Relaxed structures from a DFT study of the (310) twin boundary in monoclinic HfO2

They can include metastable forms and reference structures, such as a clean host or a free molecule. Learned potentials proposed many of the starting structures, and made any amorphous part.

One form of the boundary (76 Hf and 152 O atoms), relaxed in r2SCAN:
228
Lattice="5.2949 0 0 -0.8414 16.3429 0 0.6734 4.117 31.2027" pbc="T T T"
O 1.727 14.996 0.127
O 4.389 15.054 0.063
Hf 3.993 3.001 0.328
Hf 3.125 11.287 0.338
O 3.967 7.466 0.635
O 3.086 4.762 0.859
O 1.345 6.628 0.965
O 0.433 3.997 1.149
Hf 1.375 0.166 1.168
O 1.916 12.75 1.329
O 4.55 12.682 1.326
Hf 0.437 8.39 1.382
O 4.362 10.127 1.608
O 1.737 10.063 1.695
Hf 3.176 14.454 1.702
Hf 3.107 6.336 2.156
O 3.992 2.522 2.314
O 2.267 16.172 2.324
O 1.343 1.738 2.499
O -0.368 15.34 2.514
Hf 0.539 11.595 2.63
Hf 0.391 3.446 3.13
O 1.855 7.828 3.095
O 4.528 7.751 3.074
Hf 3.131 9.515 3.278
O 4.367 5.231 3.499
O 1.762 5.176 3.677
O 3.269 13.879 3.665
Hf 3.046 1.352 3.766
O 0.622 13.18 3.907
O -0.399 10.427 3.985
O 2.209 11.204 3.961
Hf 0.468 6.652 4.448
Hf -0.351 14.928 4.523
O 3.728 16.672 4.651
O 1.743 2.842 4.794
O 4.381 2.861 4.814
O 0.92 16.495 4.939
Hf 2.369 12.943 5.086
Hf 3.127 4.502 5.297
O 3.174 8.919 5.273
O 0.516 8.238 5.713
Hf 0.401 1.469 5.892
O 4.807 5.54 5.959
Hf 4.774 10.03 5.972
O 3.951 11.928 6.049
O 3.561 14.5 6.143
O 2.005 6.258 6.153
O 0.985 14.061 6.239
Hf 2.204 8.352 6.952
O 2.632 3.969 7.249
O 1.139 10.136 7.226
O 0.133 3.054 7.365
Hf 4.696 13.331 7.425
O 3.618 16.898 7.438
Hf 0.768 4.945 7.485
O 0.87 17.128 7.501
O 3.815 9.484 7.666
Hf 2.122 15.52 7.687
O 2.88 13.465 8.415
O 4.871 11.783 8.697
O 0.325 14.592 8.68
Hf 0.387 1.616 8.857
O 4.623 5.323 8.943
O 1.668 8.239 9.06
Hf 0.174 9.793 9.065
O 1.797 5.585 9.162
Hf 3.142 3.999 9.341
O 4.469 8.146 9.608
Hf 3.117 12.061 9.839
O 2.259 15.774 9.78
O 3.952 2.126 9.856
O 1.362 2.971 10.03
Hf 0.368 6.636 10.282
O -0.36 16.622 10.327
O 1.639 10.603 10.428
O 4.238 10.446 10.729
Hf 0.486 14.826 10.653
Hf 2.993 8.677 10.946
O 1.786 13.103 11.042
O 4.424 13.163 11.018
Hf 3.076 16.89 11.277
O 3.087 4.302 11.381
O 3.877 6.947 11.571
O 0.411 5.137 11.696
O 1.269 7.832 11.721
Hf 0.374 11.635 11.969
Hf 1.315 3.387 12.086
O 4.299 15.357 12.307
O 1.689 15.47 12.3
O 2.634 1.66 12.524
O 5.282 1.751 12.565
Hf 3.021 13.737 12.711
Hf 3.928 5.422 12.858
O 3.028 9.256 12.957
O 0.391 10.072 13.243
O 3.923 11.946 13.151
O 1.254 12.749 13.444
Hf 0.354 16.592 13.559
Hf 1.294 8.303 13.747
O 2.486 4.01 13.82
O 5.149 3.941 13.855
O 2.636 6.57 14.118
O 5.295 6.652 14.149
Hf 3.859 2.298 14.205
Hf 3.912 10.357 14.457
O 3.017 14.19 14.662
O 3.903 16.876 14.74
O 0.374 15.012 14.886
O 1.266 17.688 15.001
Hf 1.201 5.125 15.095
O 5.148 8.887 15.413
O 2.489 8.961 15.431
Hf 1.251 13.257 15.436
Hf 3.876 7.203 15.767
O 2.638 11.499 15.771
O -0.021 11.573 15.79
Hf 3.926 15.334 16.107
O 3.861 2.772 16.202
O 4.753 5.448 16.317
O 1.224 3.584 16.463
O 2.11 6.27 16.541
Hf 1.215 10.103 16.746
Hf 1.268 18.162 16.998
O -0.169 13.808 17.054
O 2.491 13.89 17.085
O -0.022 16.519 17.347
O 2.64 16.45 17.383
Hf 3.833 12.157 17.456
Hf 4.773 3.868 17.644
O 3.873 7.711 17.759
O 4.736 10.388 17.96
O 1.204 8.514 18.052
O 2.099 11.204 18.246
Hf 1.199 15.038 18.344
Hf 2.106 6.723 18.491
O -0.155 18.709 18.638
O 2.493 18.8 18.679
O 3.438 4.99 18.903
O 0.828 5.103 18.896
Hf 3.812 17.073 19.117
Hf 4.753 8.825 19.233
O 3.858 12.628 19.481
O 4.716 15.322 19.506
O 1.249 13.513 19.632
O 2.039 16.158 19.821
Hf 2.051 3.57 19.925
O 0.703 7.297 20.184
O 3.341 7.357 20.161
Hf 2.134 11.783 20.257
Hf 4.641 5.633 20.549
O 0.889 10.013 20.474
O 3.488 9.857 20.774
O 5.487 3.838 20.876
Hf 4.758 13.824 20.921
O 3.764 17.489 21.173
O 1.175 18.334 21.346
O 2.868 4.686 21.423
Hf 2.01 8.399 21.363
O 0.658 12.314 21.595
Hf 1.985 16.461 21.862
O 3.329 14.875 22.04
Hf 4.953 10.667 22.138
O 3.459 12.221 22.143
O 0.504 15.137 22.26
Hf 4.74 18.844 22.346
O 4.802 5.867 22.523
O 0.256 8.677 22.506
O 2.247 6.995 22.787
Hf 3.005 4.94 23.515
O 1.312 10.976 23.537
O 4.257 3.332 23.701
Hf 4.359 15.515 23.717
O 1.509 3.562 23.765
Hf 0.431 7.129 23.778
O 4.994 17.406 23.838
O 3.988 10.324 23.977
O 2.495 16.491 23.953
Hf 2.923 12.108 24.251
O 4.142 6.399 24.964
O 3.121 14.202 25.05
O 1.566 5.96 25.06
O 1.176 8.532 25.154
Hf 0.353 10.43 25.231
O 0.32 14.92 25.244
Hf 4.725 18.991 25.311
O 4.611 12.222 25.49
O 1.953 11.541 25.93
Hf 2 15.958 25.905
Hf 2.758 7.516 26.117
O 4.207 3.965 26.264
O 0.746 17.599 26.389
O 3.384 17.618 26.409
O 1.399 3.788 26.552
Hf 5.478 5.532 26.679
Hf 4.658 13.808 26.755
O 2.918 9.256 27.242
O 5.526 10.033 27.218
O 4.505 7.28 27.295
Hf 2.08 19.108 27.437
O 1.858 6.581 27.538
O 3.365 15.284 27.526
O 0.76 15.229 27.703
Hf 1.995 10.945 27.925
O 3.271 12.632 28.107
O 0.598 12.709 28.129
Hf 4.736 17.014 28.073
Hf 4.588 8.865 28.573
O 5.495 5.12 28.689
O 3.784 18.722 28.703
O 2.859 4.288 28.878
O 1.135 17.938 28.889
Hf 2.02 14.124 29.047
Hf 1.951 6.006 29.501
O 3.389 10.397 29.508
O 0.765 10.333 29.595
Hf 4.69 12.07 29.821
O 3.211 7.71 29.874
O 0.577 7.778 29.876
Hf 3.752 20.294 30.034
O 4.694 16.463 30.053
O 3.782 13.832 30.238
O 2.04 15.698 30.344
O 1.159 12.994 30.568
Hf 2.002 9.173 30.864
Hf 1.134 17.459 30.875
O 0.738 5.406 31.14
O 3.4 5.464 31.076

One form of the boundary (76 Hf and 152 O atoms), relaxed in r2SCAN:
228
Lattice="5.2949 0 0 -0.8414 16.3429 0 -1.3826 5.5285 31.1005" pbc="T T T"
O 4.406 0.936 0.079
O 2.68 14.558 0.121
Hf 3.556 10.755 0.308
O -0.337 7.061 0.648
Hf 3.549 2.722 0.658
O 2.318 6.984 0.674
O 2.175 4.444 0.997
O 4.837 4.377 0.999
Hf 0.944 8.709 1.032
Hf 0.846 0.643 1.268
O 0.901 13.148 1.341
O 0.057 10.483 1.502
O 3.56 12.313 1.646
O 2.688 9.63 1.803
Hf 3.619 5.856 1.982
Hf 2.679 14.116 2.074
O 2.301 2.075 2.316
O 4.952 2.16 2.26
O 3.947 15.76 2.481
O 1.342 15.862 2.489
Hf 0.989 3.826 2.712
Hf 0.052 12.008 2.807
O 0.902 8.239 3.045
O 0.091 5.571 3.164
O 3.603 7.384 3.34
Hf 3.566 0.94 3.542
O 2.745 4.735 3.452
O 1.466 13.49 3.744
O 4.089 13.562 3.7
Hf 2.655 9.068 3.827
O 3.982 10.728 4.045
Hf 0.14 15.194 4.102
O 1.39 10.972 4.256
O -0.729 16.972 4.492
Hf 0.061 7.062 4.601
O 1.011 3.345 4.766
Hf 2.842 12.428 4.904
O 3.603 2.493 4.964
O 1.87 16.152 5.004
Hf 2.76 4.359 5.519
O 1.43 8.546 5.511
O 4.063 8.574 5.594
O 1.378 5.925 5.708
Hf 0.019 10.225 5.717
O -0.566 12.24 5.843
Hf 0.076 1.996 5.936
O 4.193 5.747 5.865
O 0 14.943 6.094
O 2.593 13.67 6.403
Hf 1.655 15.937 7.086
O 1.408 10.331 7.212
Hf 0.278 5.246 7.339
Hf -0.794 13.615 7.319
O 3.307 17.092 7.296
O 0.519 17.549 7.34
O 4.847 3.359 7.407
O 4.037 10.389 7.422
O 2.1 4.223 7.532
Hf 2.824 8.873 7.487
O 0.231 12.295 8.453
O 0.521 14.835 8.594
O 4.143 5.712 8.789
O 1.307 6.361 8.817
O 4.539 8.402 8.843
O 3.181 14.27 8.757
Hf -0.298 1.78 8.912
Hf 0.206 10.308 8.971
O 1.958 9.184 9.348
Hf 2.466 4.769 9.557
Hf 1.529 13.363 9.649
O 2.834 16.855 9.914
O 3.769 3.082 10.035
O 1.116 3.166 10.019
O 0.058 16.932 10.029
Hf -0.246 6.906 10.199
Hf -1.101 15.263 10.321
O 4.213 10.755 10.546
O 1.458 11.441 10.569
O -0.078 13.569 10.909
Hf 1.524 17.991 11.049
O 1.054 5.445 11.225
O 3.681 5.528 11.246
O 2.535 14.195 11.174
Hf 2.498 9.76 11.294
O 1.133 8.122 11.616
O 3.801 8.068 11.584
Hf -0.251 3.751 11.694
Hf -0.186 11.883 12.078
O -1.12 15.737 12.311
O -0.14 18.436 12.374
O 3.336 2.792 12.508
O 1.547 16.484 12.485
Hf 2.373 6.609 12.57
O 1.078 10.378 12.899
O 3.694 10.462 12.987
Hf 2.465 14.776 13.093
Hf -0.246 8.67 13.278
O 1.201 13.05 13.373
O 3.861 12.985 13.388
O -0.285 4.317 13.668
Hf -0.158 16.84 13.679
O 0.66 6.94 13.797
O 2.385 5.051 13.905
O 3.292 7.76 14.037
Hf 2.429 11.591 14.323
Hf 3.309 3.305 14.48
O 1.039 15.298 14.684
O 3.701 15.364 14.751
O 3.835 17.935 14.946
O 1.208 17.982 14.987
Hf 0.654 5.357 15.118
Hf -0.237 13.644 15.055
O -0.225 9.189 15.27
O 0.662 11.871 15.513
O 2.409 10.001 15.587
O 3.296 12.683 15.83
Hf 3.308 8.227 16.045
Hf 2.417 16.514 15.982
O 1.863 3.89 16.114
O -0.764 3.936 16.155
O -0.63 6.508 16.35
O 2.032 6.573 16.417
Hf -0.238 18.566 16.621
Hf 0.642 10.281 16.777
O -0.221 14.112 17.063
O 0.686 16.82 17.195
O 2.411 14.932 17.304
Hf 3.229 5.032 17.421
O 3.356 17.555 17.432
O 1.87 8.822 17.728
O -0.791 8.886 17.712
Hf 3.317 13.201 17.822
Hf 0.606 7.095 18.007
O -0.623 11.41 18.113
O 1.993 11.493 18.201
Hf 0.698 15.262 18.531
O 1.524 5.387 18.615
O -0.265 19.079 18.592
O 3.211 3.435 18.727
O 4.191 6.134 18.789
Hf 3.257 9.989 19.023
Hf 3.322 18.12 19.406
O 1.937 13.749 19.484
O -0.73 13.803 19.516
Hf 0.573 12.111 19.806
O 0.536 7.676 19.927
O -0.61 16.344 19.854
O 2.017 16.427 19.875
Hf 1.547 3.88 20.051
O 3.149 8.302 20.191
O 1.613 10.43 20.531
O -1.142 11.116 20.555
Hf 4.172 6.608 20.779
Hf 3.317 14.966 20.902
O 3.013 4.939 21.072
O 1.955 18.706 21.081
O -0.698 18.789 21.066
O 0.237 5.017 21.186
Hf 1.542 8.508 21.451
Hf 0.605 17.102 21.544
O 1.112 12.688 21.753
Hf 2.865 11.563 22.129
Hf 3.369 20.091 22.188
O -0.11 7.601 22.344
O -1.468 13.469 22.258
O 1.764 15.51 22.284
O -1.072 16.16 22.311
O 2.55 7.036 22.506
O 2.839 9.577 22.648
Hf 0.247 12.999 23.614
O 0.97 17.648 23.569
O -0.967 11.483 23.678
O -1.776 18.512 23.693
O 2.551 4.323 23.76
O -0.236 4.78 23.805
Hf 3.865 8.256 23.782
Hf 2.793 16.625 23.762
O 1.663 11.54 23.889
Hf 1.416 5.935 24.015
O 0.478 8.202 24.697
O 3.07 6.929 25.007
O -1.122 16.125 25.236
Hf 2.995 19.876 25.165
O 3.637 9.632 25.257
Hf 3.052 11.646 25.384
O 1.693 15.947 25.393
O -0.993 13.298 25.506
O 1.641 13.325 25.59
Hf 0.311 17.512 25.582
O 1.201 5.72 26.096
O -0.532 19.379 26.136
Hf 0.228 9.443 26.196
O 2.06 18.527 26.334
Hf 3.01 14.809 26.5
O 3.8 4.899 26.608
O 1.681 10.9 26.845
Hf 2.931 6.677 26.999
O -0.911 11.143 27.056
Hf 0.416 12.804 27.273
O -1.018 8.31 27.4
O 1.605 8.381 27.357
O 0.326 17.137 27.648
Hf -0.495 20.931 27.558
O -0.532 14.488 27.761
O 2.98 16.3 27.936
O 2.168 13.632 28.055
Hf 3.019 9.863 28.293
Hf 2.082 18.046 28.389
O 1.729 6.01 28.611
O -0.876 6.112 28.62
O -1.881 19.711 28.841
O 0.77 19.796 28.784
Hf 0.392 7.755 29.027
Hf -0.548 16.015 29.119
O 0.383 12.241 29.297
O -0.489 9.559 29.455
O 3.014 11.388 29.599
O 2.17 8.724 29.76
Hf 2.225 21.228 29.832
Hf 2.126 13.162 30.068
O 0.896 17.428 30.103
O -1.766 17.494 30.102
O 0.753 14.888 30.426
Hf -0.478 19.149 30.442
O 3.408 14.81 30.453
Hf -0.485 11.117 30.792
O 0.391 7.314 30.979
O -1.335 20.935 31.022

One form of the boundary (80 Hf and 160 O atoms), relaxed in r2SCAN:
240
Lattice="5.2949 0 0 -0.8414 16.3429 0 -1.3441 0.6154 32.7825" pbc="T T T"
Hf 0.924 11.211 0.135
O 4.814 6.802 0.176
O 2.151 6.895 0.171
Hf 0.868 3.074 0.523
O 0.935 15.626 0.591
O 0.042 12.97 0.669
O 3.568 14.827 0.834
O 2.696 12.122 0.914
Hf 3.58 8.293 1.115
Hf 3.519 0.24 1.401
O 2.304 4.496 1.532
O 4.956 4.59 1.496
O 2.153 1.95 1.808
O 4.809 1.895 1.807
Hf 0.95 6.244 1.861
Hf 0.01 14.527 2.022
O 0.902 10.744 2.135
O 0.088 8.037 2.279
O 3.55 9.854 2.419
O 2.746 7.116 2.603
Hf 3.599 3.361 2.805
Hf 2.685 11.648 2.895
O 4.103 16.025 3.037
O 1.447 15.943 3.072
O 3.947 13.303 3.256
O 1.334 13.396 3.272
Hf 0.974 1.33 3.519
Hf 0.047 9.6 3.576
O 0.912 5.803 3.914
O 0.088 3.089 3.976
O 3.592 4.889 4.155
O 2.73 2.248 4.265
Hf 2.724 14.82 4.31
O 4.085 11.094 4.513
Hf 2.712 6.628 4.598
O 1.471 11.029 4.587
O 4.023 8.305 4.826
O 1.405 8.503 4.812
Hf 0.122 12.715 4.877
O -0.764 14.484 5.305
Hf 0.059 4.571 5.404
O 1.016 0.857 5.573
Hf 2.791 9.91 5.849
O 1.843 13.735 5.774
O 2.771 16.379 5.761
Hf 2.761 1.88 6.328
O 4.118 6.173 6.284
Hf 0.147 7.837 6.344
O 1.474 6.137 6.44
O 1.373 3.455 6.515
O 4.187 3.283 6.675
O -0.554 9.772 6.668
Hf -0.766 15.852 6.741
O 0.036 12.466 6.885
O 2.697 11.379 7.213
O 2.12 8.409 7.29
Hf 1.687 13.459 7.817
Hf 2.874 6.685 8.035
Hf -0.698 11.142 8.14
O 3.322 14.606 8.124
O 0.523 15.073 8.148
O 4.857 0.878 8.225
Hf 0.278 2.768 8.154
O 4.536 7.766 8.172
O 2.105 1.748 8.341
O 0.406 9.748 9.225
O 0.645 12.324 9.384
O 4.133 3.24 9.594
O 1.286 3.84 9.67
O 3.336 11.604 9.678
Hf -1.093 15.627 9.726
O 4.568 5.971 9.84
O 2.012 6.977 9.868
Hf 0.169 7.836 9.943
Hf 2.481 2.285 10.364
Hf 1.597 10.866 10.483
O 1.143 0.675 10.847
O 0.112 14.428 10.849
O 2.89 14.36 10.76
O 3.8 0.59 10.858
Hf -0.247 4.42 11.01
Hf -1.062 12.774 11.185
O 4.196 8.361 11.419
O 1.465 8.965 11.487
O -0.027 11.085 11.749
Hf 1.561 15.509 11.87
O 2.55 11.757 12.029
O 1.077 2.96 12.087
O 3.693 3.047 12.068
Hf 2.533 7.313 12.162
O 1.164 5.703 12.343
O 3.807 5.604 12.45
Hf -0.226 1.274 12.514
Hf -0.144 9.451 12.963
O -1.061 13.24 13.175
O -0.12 15.955 13.198
O 3.352 0.332 13.34
O 1.595 14.037 13.346
Hf 2.393 4.132 13.374
O 1.098 7.898 13.768
O 3.696 7.999 13.823
Hf 2.494 12.325 13.946
Hf -0.231 6.203 14.106
O 1.231 10.595 14.226
O 3.886 10.527 14.251
O -0.253 1.839 14.5
Hf -0.125 14.39 14.527
O 0.675 4.478 14.581
O 2.422 2.606 14.743
O 3.298 5.302 14.872
Hf 2.454 9.138 15.183
Hf 3.333 0.844 15.308
O 1.068 12.842 15.539
O 3.723 12.909 15.616
O 1.234 15.522 15.841
O 3.857 15.477 15.791
Hf 0.673 2.897 15.939
Hf -0.214 11.206 15.918
O -0.204 6.722 16.095
O 0.672 9.408 16.343
O 2.437 7.55 16.439
O 3.313 10.236 16.687
Hf 2.436 14.061 16.843
O 1.876 1.436 16.942
Hf 3.324 5.752 16.864
O -0.748 1.481 16.992
O -0.614 4.049 17.166
O 2.041 4.116 17.243
Hf -0.224 16.114 17.475
Hf 0.656 7.82 17.599
O -0.189 11.656 17.911
O 0.688 14.353 18.039
O 2.434 12.481 18.202
Hf 3.234 2.568 18.255
O 3.362 15.12 18.282
O -0.776 6.431 18.531
O 1.878 6.363 18.557
Hf 3.34 10.756 18.676
Hf 0.615 4.634 18.837
O -0.587 8.96 18.959
O 2.011 9.061 19.014
O 1.514 2.921 19.437
Hf 0.716 12.826 19.409
O -0.243 16.627 19.443
O 3.23 1.004 19.585
O 4.17 3.718 19.607
Hf 3.253 7.507 19.82
O -0.698 11.354 20.333
Hf 3.336 15.684 20.269
O 1.945 11.255 20.439
Hf 0.576 9.646 20.621
O -0.584 13.911 20.714
O 2.032 13.998 20.695
O 0.56 5.202 20.754
Hf 1.549 1.449 20.913
O 3.136 5.874 21.034
O 1.644 7.993 21.296
O -1.087 8.598 21.363
Hf 4.172 4.185 21.597
Hf 3.356 12.538 21.772
O 2.998 2.531 21.933
O 1.966 16.283 21.936
O -0.691 16.368 21.924
O 0.219 2.598 22.022
Hf 1.512 6.092 22.3
Hf 0.629 14.674 22.419
Hf 2.94 9.122 22.84
O 1.097 9.981 22.914
O -1.458 10.987 22.942
Hf 4.203 1.331 23.056
O -0.227 5.354 23.105
O 1.824 13.119 23.113
O -1.024 13.719 23.189
O 2.465 4.634 23.398
O 2.704 7.21 23.557
O 1.005 15.21 24.441
O 2.587 1.885 24.634
Hf 3.808 5.816 24.642
O -1.427 9.192 24.61
Hf 2.831 14.19 24.629
O -1.748 16.081 24.557
O -0.212 2.353 24.659
Hf 0.235 10.273 24.747
Hf 1.422 3.5 24.965
O 0.989 8.55 25.493
O 0.412 5.58 25.569
O 3.073 4.492 25.897
Hf 3.876 1.106 26.041
O 3.663 7.186 26.114
O -1.078 13.675 26.107
O 1.635 10.821 26.342
O 1.736 13.503 26.268
Hf 2.962 9.121 26.438
O -1.008 10.785 26.498
Hf 0.349 15.079 26.455
Hf 0.319 7.048 26.933
O 0.338 0.58 27.022
O 1.266 3.223 27.009
O 2.094 16.101 27.209
Hf 3.05 12.387 27.379
O 3.874 2.474 27.478
Hf 2.987 4.243 27.906
O 1.704 8.456 27.97
O -0.913 8.654 27.956
O 1.638 5.929 28.196
Hf 0.397 10.33 28.184
O -0.975 5.864 28.27
Hf 0.385 2.139 28.473
O 0.379 14.71 28.517
O -0.483 12.069 28.628
O 3.022 13.869 28.806
O 2.198 11.155 28.869
Hf 3.062 7.358 29.207
Hf 2.135 15.629 29.264
O 1.775 3.562 29.511
O -0.838 3.656 29.526
O -0.994 0.933 29.745
O 1.662 1.015 29.71
Hf 0.424 5.31 29.887
Hf -0.49 13.598 29.978
O 0.363 9.842 30.179
O -0.441 7.104 30.363
O 3.021 8.921 30.503
O 2.208 6.215 30.648
Hf 3.099 2.431 30.76
Hf 2.16 10.714 30.921
O 0.957 15.009 30.975
O -1.699 15.063 30.975
O -1.846 12.368 31.286
O 0.806 12.462 31.251
Hf -0.409 16.718 31.381
Hf -0.471 8.665 31.668
O -0.459 2.131 31.948
O 0.413 4.837 31.869
O 3.067 3.989 32.113
O 2.175 1.332 32.191
Hf 2.241 13.885 32.259
Hf 2.185 5.747 32.648
O 0.958 10.064 32.612
O -1.705 10.156 32.607

One form of the boundary (76 Hf and 152 O atoms), relaxed in r2SCAN:
228
Lattice="5.2949 0 0 -0.8414 16.3429 0 -0.878 -3.7812 31.2553" pbc="T T T"
Hf 1.338 3.015 0.212
O 4.387 15.009 0.184
O 1.731 15.074 0.163
Hf 0.43 11.256 0.467
O 1.37 7.43 0.609
O 0.444 4.765 0.736
O 4.005 6.65 0.844
O 3.095 3.965 0.954
Hf 4.012 0.149 1.164
Hf 3.094 8.37 1.381
O 1.898 12.67 1.463
O 4.51 12.772 1.482
O 4.316 10.077 1.687
O 1.691 10.113 1.794
Hf 0.542 14.42 1.813
Hf 0.437 6.367 2.095
O 1.354 2.494 2.17
O 0.46 -0.199 2.423
O 4.025 1.756 2.422
Hf 3.136 11.429 2.612
O 2.253 15.379 2.629
Hf 3.094 3.54 2.946
O 4.548 7.914 3.011
O 1.884 7.835 3.105
O 4.367 5.171 3.297
O 1.769 5.269 3.303
Hf 0.58 9.524 3.62
Hf 0.417 1.455 3.674
O 0.742 13.704 3.753
O -0.505 11.267 3.899
O 2.223 10.725 4.255
Hf 3.162 6.712 4.381
O 1.843 2.906 4.567
O 4.477 2.971 4.605
Hf 2.015 15.056 4.657
O 4.248 0.292 4.84
Hf 0.58 4.623 5.038
O 1.671 0.406 5.148
O -0.296 6.42 5.303
O 3.626 14.068 5.291
Hf -0.169 12.665 5.356
O 0.707 9.125 5.593
O 3.285 8.365 5.689
O 2.296 5.644 5.826
Hf 3.189 1.929 5.894
O 0.801 14.31 6.281
Hf 2.469 10.139 6.419
Hf 0.125 -0.55 6.465
O 1.132 11.742 6.57
O 3.938 11.529 6.669
Hf -0.296 7.727 6.818
O 4.885 1.461 6.929
O 0.477 4.261 6.953
O 3.048 3.378 7.174
O 3.147 15.286 7.786
Hf 2.243 5.302 8.002
O 1.24 -0.315 8.102
O 3.751 6.72 8.145
O 1.018 6.998 8.133
O -0.701 9.253 8.176
Hf 0.008 11.113 8.216
Hf -0.39 3.031 8.374
O 1.875 10.125 8.387
Hf 1.474 14.475 8.759
O 3.591 1.617 9.344
O 0.809 1.753 9.384
O 1.037 4.291 9.441
Hf 4.942 0.06 9.543
O 3.648 4.259 9.463
O 1.245 12.438 9.494
O 4.031 11.753 9.676
Hf -0.466 7.714 9.781
O -0.27 14.487 9.934
O 3.215 -1.086 10.287
Hf 2.269 2.77 10.416
Hf 2.326 10.759 10.443
O 0.801 6.522 10.806
O 3.58 9.112 10.831
O 0.918 9.165 10.832
O 3.597 6.558 10.869
Hf -0.4 4.834 11.134
Hf -0.368 12.945 11.221
O -0.33 0.319 11.56
O 0.542 3.111 11.726
O 2.286 1.196 11.805
O 3.187 3.838 11.933
Hf 2.189 7.621 11.895
O 0.912 11.459 12.002
O 3.498 11.503 12.118
Hf 3.162 -0.531 12.297
Hf -0.435 9.727 12.548
O 1.034 14.106 12.504
O 3.699 14.009 12.555
Hf 0.532 1.527 12.971
O -0.412 5.314 13.119
O 0.492 8.043 13.16
O 2.243 6.133 13.32
O 3.139 8.828 13.32
Hf 2.252 12.624 13.502
O 1.744 -0.033 13.946
Hf 3.143 4.37 13.868
O 4.37 0.067 13.969
Hf 0.44 -1.661 14.246
O 4.52 2.612 14.288
O 1.877 2.676 14.303
Hf 0.505 6.443 14.493
O -0.428 10.309 14.498
O 0.493 12.918 14.669
O 2.225 11.048 14.778
O 3.116 13.756 14.995
Hf 3.098 1.211 15.252
Hf 3.141 9.287 15.325
O 1.701 4.928 15.487
O 4.371 4.983 15.559
O -0.796 7.579 15.696
O 1.875 7.633 15.768
Hf 0.435 3.274 15.93
Hf 0.478 11.351 16.003
O 0.46 -1.194 16.26
O 1.351 1.513 16.477
O 3.083 -0.357 16.586
O 4.004 2.253 16.757
Hf 3.07 6.118 16.763
O -0.944 9.95 16.968
O 1.698 9.886 16.952
Hf 3.135 14.223 17.01
O -0.794 12.495 17.287
O 1.832 12.595 17.31
Hf 0.432 8.191 17.387
Hf 1.324 -0.062 17.753
O 0.437 3.734 17.935
O 1.332 6.429 17.935
O 3.083 4.519 18.096
O 3.987 7.248 18.136
Hf 3.043 11.035 18.285
O -0.123 -1.447 18.7
Hf 4.011 2.835 18.708
O 2.542 -1.544 18.751
Hf 0.414 13.092 18.958
O 0.077 1.059 19.138
O 2.663 1.103 19.254
O 0.388 8.724 19.322
Hf 1.386 4.941 19.36
O 3.033 9.45 19.529
O 1.29 11.366 19.45
O 3.905 12.243 19.696
Hf 3.943 -0.383 20.034
Hf 3.975 7.728 20.122
O -0.004 3.449 20.425
O 2.658 3.396 20.424
O -0.022 6.004 20.386
O 2.774 6.04 20.449
Hf 1.249 1.802 20.812
Hf 1.307 9.792 20.839
O 0.36 13.648 20.968
O 3.846 -1.926 21.321
Hf 4.041 4.847 21.475
O -0.455 0.808 21.579
Hf -1.367 12.502 21.712
O 2.331 0.123 21.762
O -0.073 8.302 21.792
O 2.539 8.271 21.814
O 2.766 10.809 21.871
O -0.016 10.945 21.911
Hf 2.102 -1.913 22.496
O 1.7 2.436 22.868
Hf 3.966 9.531 22.881
Hf 3.568 1.449 23.04
O 4.276 3.309 23.079
O 2.557 5.564 23.122
O -0.176 5.841 23.111
O 2.336 12.877 23.154
Hf 1.332 7.26 23.253
O 0.428 -2.725 23.469
O 0.527 9.183 24.082
O 3.099 8.301 24.302
O -1.31 11.101 24.326
Hf 3.872 4.835 24.438
O -0.363 1.032 24.586
O 2.444 0.82 24.685
Hf 1.107 2.422 24.837
Hf 3.451 13.112 24.79
O 2.775 -1.748 24.975
O 1.279 6.917 25.429
Hf 0.387 10.633 25.361
O 0.291 4.197 25.567
O 2.868 3.436 25.662
Hf 3.745 -0.103 25.9
O -0.05 -1.506 25.964
O 3.872 6.142 25.953
O 1.904 12.155 26.108
Hf 2.995 7.939 26.218
O -0.673 12.27 26.415
Hf 1.561 -2.494 26.598
O -0.902 9.591 26.65
O 1.733 9.656 26.688
Hf 0.413 5.85 26.874
O 1.352 1.837 27
O 4.081 1.295 27.356
O 2.833 -1.143 27.502
Hf 2.996 3.038 27.636
Hf 3.159 11.107 27.581
O 1.807 7.292 27.952
O -0.792 7.391 27.958
O -0.972 4.648 28.244
O 1.691 4.726 28.151
Hf 0.482 9.022 28.309
O 1.323 -2.817 28.626
Hf 0.439 1.132 28.643
O -0.449 10.805 28.834
O 3.116 12.761 28.832
O 2.221 10.067 29.085
Hf 3.139 6.194 29.16
Hf 3.033 -1.858 29.442
O 1.885 2.449 29.461
O -0.74 2.484 29.569
O -0.935 -0.21 29.773
O 1.677 -0.109 29.793
Hf 0.482 4.192 29.874
Hf -0.437 12.413 30.091
O 0.48 8.597 30.301
O -0.43 5.912 30.411
O 3.132 7.797 30.519
O 2.206 5.132 30.647
Hf 3.145 1.305 30.788
Hf 2.237 9.547 31.043
O 1.845 -2.512 31.092
O -0.812 -2.448 31.071
